Relaxed crystal structures

TiNi3Al2 (P-3m1), relaxed in r2SCAN+rVV10:
{"group": "P-3m1", "cell": {"a": 4.096, "c": 10.053}, "sites": [["Ti", "2d", "1/3", "2/3", 0.1654], ["Ni", "2c", 0, 0, 0.2516], ["Ni", "2d", "1/3", "2/3", 0.4161], ["Ni", "2d", "1/3", "2/3", 0.909], ["Al", "1a", 0, 0, 0], ["Al", "1b", 0, 0, 0.5], ["Al", "2d", "1/3", "2/3", 0.6627]]}

YHf2In4 (I4/mmm), relaxed in r2SCAN+rVV10:
{"group": "I4/mmm", "cell": {"a": 7.395, "c": 5.932}, "sites": [["Y", "2a", 0, 0, 0], ["Hf", "4d", 0, 0.5, 0.25], ["In", "8h", 0.2981, 0.2981, 0]]}

YHf2In4 (I4/mmm), relaxed in r2SCAN+rVV10:
{"group": "I4/mmm", "cell": {"a": 3.221, "c": 30.823}, "sites": [["Y", "2a", 0, 0, 0], ["Hf", "4e", 0, 0, 0.1443], ["In", "4e", 0, 0, 0.2887], ["In", "4e", 0, 0, 0.4242]]}

Ba2Zn3Ga5 (P-4m2), relaxed in r2SCAN+rVV10:
{"group": "P-4m2", "cell": {"a": 4.464, "c": 10.866}, "sites": [["Ba", "2g", 0, 0.5, 0.2509], ["Zn", "1a", 0, 0, 0], ["Zn", "2g", 0, 0.5, 0.8757], ["Ga", "1b", 0.5, 0.5, 0], ["Ga", "1c", 0.5, 0.5, 0.5], ["Ga", "1d", 0, 0, 0.5], ["Ga", "2g", 0, 0.5, 0.6338]]}

Sc3Mg3In2 (Pm), relaxed in r2SCAN+rVV10:
{"group": "Pm", "cell": {"a": 6.17, "b": 5.039, "c": 6.228, "beta": 114.42}, "sites": [["Sc", "1a", 0, 0, 0], ["Sc", "1a", 0.4617, 0, 0.5097], ["Sc", "1b", 0.6636, 0.5, 0.2946], ["Mg", "1a", 0.9593, 0, 0.4941], ["Mg", "1b", 0.1877, 0.5, 0.7887], ["Mg", "1b", 0.6971, 0.5, 0.7991], ["In", "1a", 0.5001, 0, 1.0032], ["In", "1b", 0.1652, 0.5, 0.2972]]}

Sc3Mg3In2 (R3m), relaxed in r2SCAN+rVV10:
{"group": "R3m", "cell": {"a": 4.971, "c": 24.617}, "sites": [["Mg", "3a", 0, 0, 0], ["In", "3a", 0, 0, 0.1247], ["Sc", "3a", 0, 0, 0.2507], ["Mg", "3a", 0, 0, 0.3756], ["Sc", "3a", 0, 0, 0.4991], ["In", "3a", 0, 0, 0.6229], ["Sc", "3a", 0, 0, 0.7472], ["Mg", "3a", 0, 0, 0.8734]]}

Sc4Ge3 (I-43d), relaxed in r2SCAN+rVV10:
{"group": "I-43d", "cell": {"a": 8.232}, "sites": [["Sc", "16c", 0.0684, 0.0684, 0.0684], ["Ge", "12a", 0.375, 0, 0.25]]}

Ga (Cmce), no spin, relaxed in r2SCAN+rVV10:
{"group": "Cmce", "cell": {"a": 4.441, "b": 7.565, "c": 4.506}, "sites": [["Ga", "8f", 0, 0.1557, 0.0849]]}
